Relaxed surfaces of TlTaF8 (Fmm2)

Miller indices refer to the conventional cell with roughly a = 6.6 Å, b = 8.0 Å, c = 9.8 Å. A slab's termination, or an adsorbate's site, needn't be the most stable one. Unless it was free, the lattice is the bulk crystal's, which may come from another functional.

A (100) slab (32 F, 4 Ta and 4 Tl atoms), relaxed in r2SCAN+rVV10:
40
Lattice="6.3277 0 0 -1.2202 6.2089 0 0 0 27.6299" pbc="T T F"
F 5.835 0.405 6.893
F 1.904 3.639 7.23
F -0.461 4.076 8.747
F 1.019 5.876 8.747
Tl 6.274 0.044 8.775
Ta 1.497 3.974 8.992
F 0.831 2.129 9.066
F 3.178 4.983 9.066
F 2.852 2.859 10.014
F 4.858 1.209 10.275
F 1.123 4.281 10.919
F -0.948 5.985 10.866
Ta 5.315 0.833 12.127
F 0.637 1.893 12.135
F 3.372 5.219 12.135
F 3.28 0.969 12.191
F 4.789 2.804 12.191
Tl 2.577 3.086 12.206
F -0.906 5.95 13.265
F 1.172 4.241 13.592
F 4.946 1.137 14.038
F 2.868 2.846 14.365
F -0.494 4.074 15.439
F 1.015 5.908 15.439
Tl -1.197 6.19 15.423
F 0.819 2.115 15.495
Ta 1.541 3.938 15.503
F 3.19 4.998 15.495
F 4.897 1.177 16.711
F 2.826 2.881 16.764
F 1.084 4.313 17.355
F -0.922 5.964 17.616
Ta 5.271 0.869 18.638
F 0.625 1.878 18.564
F 3.385 5.234 18.564
F 3.312 0.972 18.883
F 4.793 2.771 18.883
Tl 2.5 3.148 18.855
F 5.678 0.534 20.4
F 2.061 3.51 20.737

A (110) slab (40 F, 5 Ta and 5 Tl atoms), relaxed in r2SCAN+rVV10:
50
Lattice="5.2052 0 0 0 9.7736 0 0 0 27.4945" pbc="T T F"
F 4.725 4.395 7.062
F 3.1 9.254 7.249
F 4.974 2.073 7.816
F 2.453 3.798 7.898
Ta 4.149 3.657 8.655
Tl 4.17 0.109 8.773
F 5.168 5.274 9.26
F 3.24 2.003 9.469
F 5.184 7.961 9.647
F 0.263 3.09 10.11
F 0.398 0.417 10.25
F 3.119 4.398 10.205
F 2.586 9.068 10.228
F 2.026 6.807 10.497
Tl 1.116 4.83 11.159
Ta 1.056 8.4 11.235
F 0.122 6.722 11.875
F 4.629 8.958 12.181
F 1.616 0.305 12.27
F 1.974 2.995 12.312
F 4.67 4.112 12.587
F 2.448 5.22 12.834
F 2.161 7.886 12.774
F 4.081 1.856 12.953
Ta 3.198 3.532 13.747
Tl 3.198 9.749 13.747
F 2.315 1.856 14.541
F 3.948 5.22 14.66
F 4.235 7.886 14.721
F 1.726 4.112 14.908
F 4.78 0.305 15.224
F 4.422 2.995 15.183
F 1.767 8.958 15.313
F 1.068 6.722 15.62
Tl 0.074 4.83 16.335
Ta 0.135 8.4 16.259
F 4.37 6.807 16.998
F 0.793 0.417 17.245
F 3.277 4.398 17.289
F 3.81 9.068 17.266
F 0.928 3.09 17.384
F 1.212 7.961 17.848
F 3.156 2.003 18.026
F 1.228 5.274 18.234
Tl 2.226 0.109 18.721
Ta 2.247 3.657 18.839
F 3.943 3.798 19.596
F 1.422 2.073 19.679
F 3.296 9.254 20.245
F 1.67 4.395 20.433

A (010) slab (24 F, 3 Ta and 3 Tl atoms), relaxed in r2SCAN+rVV10:
30
Lattice="5.9005 0 0 -2.1939 5.4774 0 0 0 26.685" pbc="T T F"
F 1.229 3.161 7.479
F -0.664 4.442 8.127
F -0.702 2.138 9.195
F 1.461 5.334 9.195
Ta 0.792 3.457 9.261
F 1.535 1.525 9.35
F 2.862 3.485 9.35
Tl -2.165 5.458 9.383
F -0.56 4.372 10.486
F 1.281 3.126 11.179
F 5.262 0.432 11.465
F 3.409 1.686 12.162
F 0.925 0.79 13.342
Ta 4.763 0.77 13.342
F -0.492 2.63 13.342
Tl 1.808 2.769 13.342
F 3.317 4.326 13.342
F 1.083 4.956 13.342
F 3.409 1.686 14.523
F 5.262 0.432 15.22
F 1.281 3.126 15.506
F -0.56 4.372 16.199
F 1.535 1.525 17.335
F 2.862 3.485 17.335
Tl -2.165 5.458 17.302
Ta 0.792 3.457 17.424
F -0.702 2.138 17.49
F 1.461 5.334 17.49
F -0.664 4.442 18.558
F 1.229 3.161 19.205

A (010) slab (40 F, 5 Ta and 5 Tl atoms), relaxed in r2SCAN+rVV10 with the first 14 atoms held:
50
Lattice="5.9005 0 0 -2.1939 5.4774 0 0 0 34.7247" pbc="T T F"
F 3.442 1.664 14.525
F 5.301 0.405 15.215
F 1.254 3.144 15.49
F -0.605 4.402 16.18
F 1.505 1.555 17.362
F -0.729 2.189 17.362
Ta 0.758 3.48 17.362
F 2.823 3.502 17.362
F 1.403 5.34 17.362
Tl -2.193 5.477 17.362
F -0.605 4.402 18.545
F 1.254 3.144 19.235
F 5.301 0.405 19.51
F 3.442 1.664 20.199
F 1.256 3.143 7.471
F -0.633 4.421 8.127
F -0.67 2.116 9.202
F 1.493 5.313 9.202
F 1.568 1.503 9.336
Ta 0.824 3.435 9.254
F 2.894 3.463 9.336
Tl -2.132 5.435 9.388
F -0.526 4.349 10.486
F 1.319 3.1 11.168
F 5.307 0.402 11.472
F 3.451 1.657 12.16
F 0.969 0.763 13.347
F -0.45 2.602 13.335
Tl 1.851 2.74 13.323
F 3.358 4.295 13.347
F 1.124 4.928 13.335
Ta 4.804 0.742 13.351
Ta 4.804 0.742 21.373
F 0.969 0.763 21.378
F -0.45 2.602 21.39
Tl 1.851 2.74 21.401
F 3.358 4.295 21.378
F 1.124 4.928 21.39
F 3.451 1.657 22.565
F 5.307 0.402 23.252
F 1.319 3.1 23.557
F -0.526 4.349 24.239
Tl -2.132 5.435 25.336
F 1.568 1.503 25.389
F 2.894 3.463 25.389
F -0.67 2.116 25.523
Ta 0.824 3.435 25.471
F 1.493 5.313 25.523
F -0.633 4.421 26.598
F 1.256 3.143 27.254
